Relaxed structures from a DFT study of the coincidence interface of Mo(110) with bcc Ta(110)

They can include metastable forms and reference structures, such as a clean host or a free molecule. Learned potentials proposed many of the starting structures, and made any amorphous part.

A periodic cell (Mo54Ta32), relaxed in r2SCAN with the first 17 atoms held:
86
Lattice="8.1857 0 0 -2.7286 7.7175 0 -0.6268 1.2572 22.9193" pbc="T T T"
Mo 5.8 4.623 1.124
Mo 2.31 7.091 1.124
Mo 4.066 1.934 1.201
Mo 6.768 2.071 1.201
Mo 3.12 4.54 1.168
Mo 0.346 4.565 1.201
Mo -0.426 7.158 1.201
Mo 4.986 7.179 1.168
Mo 1.32 2.011 1.346
Ta 3.364 1.287 21.67
Ta 6.138 2.074 21.692
Ta 0.764 3.126 21.678
Ta 3.575 4.18 21.692
Ta -1.836 4.964 21.67
Ta 0.819 6.128 21.692
Ta 3.491 6.987 21.722
Ta -2.021 7.843 21.692
Mo 0.433 0.738 3.428
Mo 3.201 0.711 3.414
Mo 5.904 0.742 3.429
Mo -0.521 3.343 3.419
Mo 2.25 3.311 3.424
Mo 4.968 3.321 3.433
Mo -1.396 5.895 3.434
Mo 1.349 5.873 3.43
Mo 4.071 5.885 3.407
Mo 1.354 2.041 5.644
Mo 4.082 2.044 5.646
Mo 6.812 2.041 5.649
Mo 0.447 4.615 5.648
Mo -0.466 7.187 5.648
Mo 3.171 4.615 5.655
Mo 5.896 4.619 5.652
Mo 2.268 7.183 5.65
Mo 4.992 7.189 5.657
Mo 0.454 0.771 7.89
Mo 3.188 0.772 7.881
Mo 5.913 0.775 7.886
Mo -0.451 3.349 7.894
Mo 2.279 3.345 7.887
Mo 5.006 3.346 7.893
Mo -1.36 5.919 7.888
Mo 1.366 5.916 7.889
Mo 4.095 5.921 7.895
Mo 1.405 2.06 10.112
Mo 4.111 2.078 10.097
Mo 6.849 2.065 10.122
Mo 0.473 4.641 10.107
Mo 3.182 4.654 10.122
Mo 5.926 4.654 10.129
Mo -0.439 7.218 10.103
Mo 2.267 7.238 10.114
Mo 5.012 7.223 10.107
Mo 5.911 0.876 12.333
Mo 2.371 3.379 12.332
Mo 5.124 3.518 12.318
Mo -1.356 5.921 12.33
Mo 0.533 0.728 12.374
Mo 3.236 0.846 12.374
Mo -0.312 3.268 12.354
Mo 1.301 5.971 12.38
Mo 3.979 6.031 12.362
Ta 1.887 2.079 14.734
Ta 4.647 2.82 14.741
Ta -0.595 6.987 14.729
Ta 2.139 7.69 14.733
Ta 7.43 1.168 14.762
Ta -0.768 4.133 14.769
Ta 2.158 4.898 14.767
Ta 4.952 5.871 14.768
Ta 3.43 1.124 17.073
Ta 6.166 2.064 17.073
Ta 0.688 3.07 17.09
Ta 3.436 4.017 17.076
Ta 6.184 4.983 17.074
Ta 0.752 5.968 17.08
Ta 3.474 6.889 17.084
Ta -2.02 7.9 17.081
Ta 7.544 1.142 19.372
Ta 2.088 2.126 19.387
Ta 4.837 3.074 19.368
Ta -0.609 4.046 19.372
Ta 2.117 5.028 19.377
Ta 4.863 5.97 19.366
Ta -0.609 6.956 19.371
Ta 2.094 7.913 19.37

A slab (Mo55Ta32), relaxed in r2SCAN with the first 17 atoms held:
87
Lattice="8.1857 0 0 -2.7286 7.7175 0 0 0 35.8845" pbc="T T F"
Ta 0.708 0.125 13.614
Ta 3.364 1.287 13.591
Ta 6.138 2.074 13.614
Ta 0.764 3.126 13.6
Ta 3.575 4.18 13.614
Ta 6.35 4.964 13.591
Ta 0.819 6.128 13.614
Ta 3.491 6.987 13.644
Mo 4.411 0.631 15.965
Mo 1.675 0.698 16.043
Mo 7.088 0.719 16.01
Mo 3.439 3.192 16.043
Mo 6.141 3.328 16.043
Mo -0.281 5.822 16.043
Mo 2.494 5.797 16.01
Mo 5.173 5.881 15.965
Mo 0.693 3.268 16.187
Ta 4.871 0.219 6.803
Ta 7.599 1.195 6.801
Ta 2.141 2.15 6.805
Ta 4.863 3.119 6.802
Ta -0.599 4.086 6.801
Ta 2.13 5.041 6.804
Ta 4.853 6.019 6.799
Ta -0.598 6.975 6.802
Ta 0.764 0.218 9.005
Ta 3.491 1.194 9.008
Ta 6.223 2.146 9.004
Ta 0.771 3.119 9.013
Ta 3.502 4.092 9.008
Ta 6.234 5.042 9.004
Ta 0.777 6.019 9.006
Ta 3.499 6.978 9.004
Ta 4.85 0.236 11.311
Ta 7.581 1.182 11.312
Ta 2.122 2.161 11.33
Ta 4.867 3.12 11.317
Ta -0.584 4.075 11.319
Ta 2.136 5.062 11.321
Ta 4.873 6.006 11.307
Ta -0.597 6.973 11.315
Mo 2.562 1.946 18.243
Mo 3.432 7.119 18.243
Mo -0.207 1.977 18.26
Mo 5.267 1.973 18.257
Mo 1.609 4.547 18.256
Mo -1.163 4.58 18.252
Mo 4.326 4.553 18.269
Mo -2.035 7.134 18.265
Mo 0.71 7.107 18.262
Mo 1.609 0.684 20.469
Mo 4.341 0.689 20.479
Mo 7.069 0.69 20.483
Mo 0.71 3.257 20.473
Mo 3.435 3.267 20.467
Mo 6.16 3.26 20.473
Mo -0.204 5.835 20.472
Mo 2.522 5.835 20.483
Mo 5.245 5.838 20.48
Mo -0.211 1.977 22.704
Mo 2.524 1.973 22.73
Mo 5.253 1.972 22.703
Mo -1.115 4.547 22.706
Mo 4.341 4.542 22.698
Mo 1.61 4.551 22.704
Mo -2.02 7.122 22.698
Mo 0.707 7.119 22.702
Mo 3.433 7.119 22.705
Mo 1.628 0.706 24.921
Mo 7.08 0.699 24.942
Mo 3.42 3.24 24.922
Mo 6.154 3.25 24.942
Mo -0.199 5.843 24.942
Mo 2.516 5.82 24.941
Mo 5.25 5.833 24.919
Mo 4.364 0.672 24.952
Mo 0.684 3.274 24.952
Mo 2.525 1.972 27.012
Mo 5.289 1.944 27.092
Mo -0.241 2.003 27.088
Mo 4.343 4.547 27.099
Mo 1.574 4.57 27.088
Mo -2.025 7.118 27.099
Mo 0.744 7.094 27.091
Mo -1.136 4.562 27.182
Mo 3.453 7.105 27.186
Mo 5.247 5.837 28.886

A slab (Mo55Ta32), relaxed in r2SCAN with the first 17 atoms held:
87
Lattice="8.1857 0 0 -2.7286 7.7175 0 0 0 33.7195" pbc="T T F"
Ta 0.708 0.125 15.9
Ta 3.364 1.287 15.878
Ta 6.138 2.074 15.9
Ta 0.764 3.126 15.886
Ta 3.575 4.18 15.9
Ta 6.35 4.964 15.878
Ta 0.819 6.128 15.9
Ta 3.491 6.987 15.93
Mo 4.411 0.631 18.252
Mo 1.675 0.698 18.329
Mo 7.088 0.719 18.296
Mo 3.439 3.192 18.329
Mo 6.141 3.328 18.329
Mo -0.281 5.822 18.329
Mo 2.494 5.797 18.296
Mo 5.173 5.881 18.252
Mo 0.693 3.268 18.473
Mo 0.769 1.215 6.601
Mo 3.492 1.239 6.6
Mo 6.201 1.269 6.591
Mo -0.039 3.735 6.563
Mo 2.608 3.812 6.601
Mo 5.306 3.806 6.573
Mo -1.052 6.389 6.573
Mo 1.64 6.389 6.592
Mo 4.267 6.479 6.556
Mo 6.201 5.108 8.505
Ta 7.185 2.578 8.805
Ta 0.73 5.012 8.806
Ta 3.49 5.163 8.797
Ta 5.234 7.642 8.796
Ta 5.228 0.001 8.887
Ta 1.744 2.464 8.889
Ta 4.439 2.575 8.871
Ta -0.191 7.603 8.867
Ta 6.26 5.023 11.15
Ta 0.826 0.337 11.336
Ta 3.481 1.215 11.27
Ta 6.171 2.006 11.324
Ta 3.413 4.01 11.334
Ta 0.894 6.133 11.33
Ta 3.683 6.857 11.323
Ta 0.613 3.239 11.35
Ta 4.871 0.226 13.602
Ta 7.578 1.173 13.606
Ta 2.093 2.187 13.621
Ta 4.852 3.1 13.605
Ta -0.616 4.101 13.581
Ta 2.147 5.072 13.613
Ta 4.92 5.977 13.58
Ta -0.579 7 13.605
Mo 2.56 1.947 20.537
Mo -0.209 1.977 20.547
Mo 5.263 1.976 20.545
Mo 1.609 4.549 20.543
Mo -1.164 4.58 20.537
Mo 0.706 7.109 20.55
Mo 3.43 7.121 20.525
Mo 4.325 4.556 20.554
Mo -2.039 7.133 20.551
Mo 1.608 0.689 22.76
Mo 4.343 0.686 22.764
Mo 7.065 0.691 22.769
Mo 0.699 3.263 22.754
Mo 3.429 3.266 22.758
Mo 6.156 3.261 22.761
Mo -0.208 5.838 22.76
Mo 2.518 5.837 22.768
Mo 5.241 5.84 22.766
Mo -0.211 1.976 25.005
Mo 2.519 1.977 25.002
Mo 5.247 1.978 25.006
Mo -1.12 4.551 25.004
Mo 1.61 4.552 25.005
Mo 4.337 4.55 25.007
Mo -2.029 7.123 25.006
Mo 0.7 7.123 25.006
Mo 3.428 7.123 25.005
Mo 1.609 0.693 27.122
Mo 4.341 0.688 27.124
Mo 7.068 0.695 27.129
Mo 0.698 3.264 27.128
Mo 3.426 3.263 27.123
Mo 6.158 3.265 27.124
Mo -0.211 5.834 27.124
Mo 2.515 5.833 27.129
Mo 5.244 5.838 27.125

A slab (Mo54Ta32), relaxed in r2SCAN with the first 17 atoms held:
86
Lattice="8.1857 0 0 -2.7286 7.7175 0 0 0 33.6552" pbc="T T F"
Ta 0.708 0.125 13.614
Ta 3.364 1.287 13.591
Ta 6.138 2.074 13.614
Ta 0.764 3.126 13.6
Ta 3.575 4.18 13.614
Ta 6.35 4.964 13.591
Ta 0.819 6.128 13.614
Ta 3.491 6.987 13.644
Mo 4.411 0.631 15.965
Mo 1.675 0.698 16.043
Mo 7.088 0.719 16.01
Mo 3.439 3.192 16.043
Mo 6.141 3.328 16.043
Mo -0.281 5.822 16.043
Mo 2.494 5.797 16.01
Mo 5.173 5.881 15.965
Mo 0.693 3.268 16.187
Ta 4.872 0.221 6.803
Ta 7.597 1.194 6.802
Ta 2.143 2.151 6.805
Ta 4.862 3.119 6.802
Ta -0.599 4.089 6.802
Ta 2.129 5.04 6.805
Ta 4.856 6.021 6.801
Ta -0.597 6.976 6.802
Ta 0.762 0.218 9.005
Ta 3.491 1.195 9.008
Ta 6.222 2.145 9.004
Ta 0.77 3.119 9.013
Ta 3.501 4.091 9.008
Ta 6.233 5.043 9.005
Ta 0.776 6.019 9.006
Ta 3.498 6.978 9.005
Ta 4.849 0.236 11.312
Ta 7.58 1.182 11.312
Ta 2.122 2.162 11.33
Ta 4.867 3.12 11.317
Ta -0.583 4.075 11.319
Ta 2.136 5.062 11.321
Ta 4.873 6.006 11.308
Ta -0.597 6.973 11.316
Mo 2.558 1.945 18.248
Mo 3.429 7.118 18.239
Mo -0.21 1.974 18.262
Mo 5.263 1.973 18.259
Mo 1.608 4.546 18.258
Mo -1.164 4.577 18.251
Mo 4.324 4.552 18.268
Mo -2.038 7.132 18.264
Mo 0.706 7.107 18.264
Mo 1.607 0.687 20.472
Mo 4.341 0.684 20.475
Mo 7.065 0.69 20.484
Mo 0.699 3.26 20.47
Mo 3.428 3.262 20.47
Mo 6.155 3.259 20.474
Mo -0.209 5.834 20.473
Mo 2.517 5.833 20.483
Mo 5.24 5.837 20.477
Mo -0.213 1.971 22.708
Mo 2.518 1.973 22.705
Mo 5.243 1.975 22.706
Mo -1.122 4.547 22.706
Mo 1.609 4.548 22.708
Mo 4.338 4.546 22.706
Mo -2.029 7.117 22.706
Mo 0.696 7.121 22.706
Mo 3.427 7.119 22.705
Mo 1.609 0.688 24.946
Mo 4.337 0.686 24.947
Mo 7.066 0.689 24.947
Mo 0.698 3.26 24.947
Mo 3.427 3.259 24.946
Mo 6.155 3.261 24.946
Mo -0.213 5.832 24.946
Mo 2.516 5.831 24.946
Mo 5.244 5.833 24.947
Mo -0.211 1.974 27.063
Mo 2.52 1.971 27.066
Mo 5.245 1.974 27.067
Mo -1.125 4.548 27.066
Mo 1.607 4.545 27.062
Mo 4.336 4.545 27.068
Mo -2.03 7.118 27.068
Mo 0.697 7.118 27.067
Mo 3.426 7.118 27.066

A slab (Mo54Ta32), relaxed in r2SCAN with the first 17 atoms held:
86
Lattice="8.1857 0 0 -2.7286 7.7175 0 0 0 33.4892" pbc="T T F"
Ta 0.708 0.125 13.448
Ta 3.364 1.287 13.425
Ta 6.138 2.074 13.448
Ta 0.764 3.126 13.434
Ta 3.575 4.18 13.448
Ta 6.35 4.964 13.425
Ta 0.819 6.128 13.448
Ta 3.491 6.987 13.478
Mo 4.411 0.631 15.799
Mo 7.088 0.719 15.844
Mo 2.494 5.797 15.844
Mo 5.173 5.881 15.799
Mo 1.675 0.698 15.877
Mo 3.439 3.192 15.877
Mo 6.141 3.328 15.877
Mo -0.281 5.822 15.877
Mo 0.693 3.268 16.021
Ta 4.867 0.217 6.637
Ta 7.595 1.198 6.636
Ta 2.135 2.149 6.638
Ta 4.861 3.123 6.635
Ta -0.602 4.086 6.634
Ta 2.133 5.043 6.636
Ta 4.853 6.017 6.633
Ta -0.595 6.98 6.636
Ta 0.763 0.22 8.839
Ta 3.489 1.196 8.841
Ta 6.221 2.147 8.837
Ta 0.768 3.12 8.846
Ta 3.501 4.093 8.841
Ta 6.233 5.044 8.837
Ta 0.777 6.02 8.84
Ta 3.498 6.977 8.838
Ta 4.849 0.236 11.146
Ta 7.579 1.182 11.147
Ta 4.874 6.007 11.142
Ta -0.597 6.974 11.15
Ta 2.121 2.163 11.163
Ta 4.866 3.12 11.151
Ta -0.583 4.076 11.153
Ta 2.137 5.063 11.154
Mo 2.56 1.947 18.082
Mo -0.208 1.976 18.096
Mo 5.265 1.975 18.093
Mo 1.61 4.549 18.092
Mo -1.162 4.58 18.085
Mo 4.326 4.554 18.102
Mo -2.037 7.134 18.098
Mo 0.708 7.109 18.098
Mo 3.43 7.121 18.074
Mo 1.609 0.69 20.306
Mo 4.344 0.687 20.309
Mo 7.068 0.693 20.318
Mo 0.701 3.263 20.304
Mo 3.43 3.265 20.304
Mo 6.158 3.261 20.308
Mo -0.206 5.837 20.307
Mo 2.519 5.836 20.317
Mo 5.243 5.84 20.311
Mo -0.21 1.975 22.542
Mo 2.521 1.976 22.54
Mo 5.246 1.978 22.54
Mo 4.341 4.549 22.54
Mo -1.119 4.55 22.54
Mo 1.612 4.551 22.542
Mo -2.026 7.12 22.54
Mo 0.699 7.124 22.54
Mo 3.429 7.122 22.539
Mo 1.612 0.691 24.78
Mo 4.34 0.69 24.781
Mo 7.069 0.693 24.781
Mo 0.701 3.264 24.781
Mo 3.43 3.262 24.78
Mo 6.157 3.264 24.78
Mo -0.21 5.836 24.78
Mo 2.519 5.835 24.78
Mo 5.247 5.837 24.782
Mo -0.208 1.977 26.896
Mo 2.524 1.975 26.9
Mo 5.248 1.978 26.901
Mo 1.61 4.549 26.896
Mo 4.34 4.549 26.902
Mo -1.122 4.553 26.9
Mo -2.027 7.121 26.902
Mo 0.7 7.123 26.902
Mo 3.43 7.122 26.899
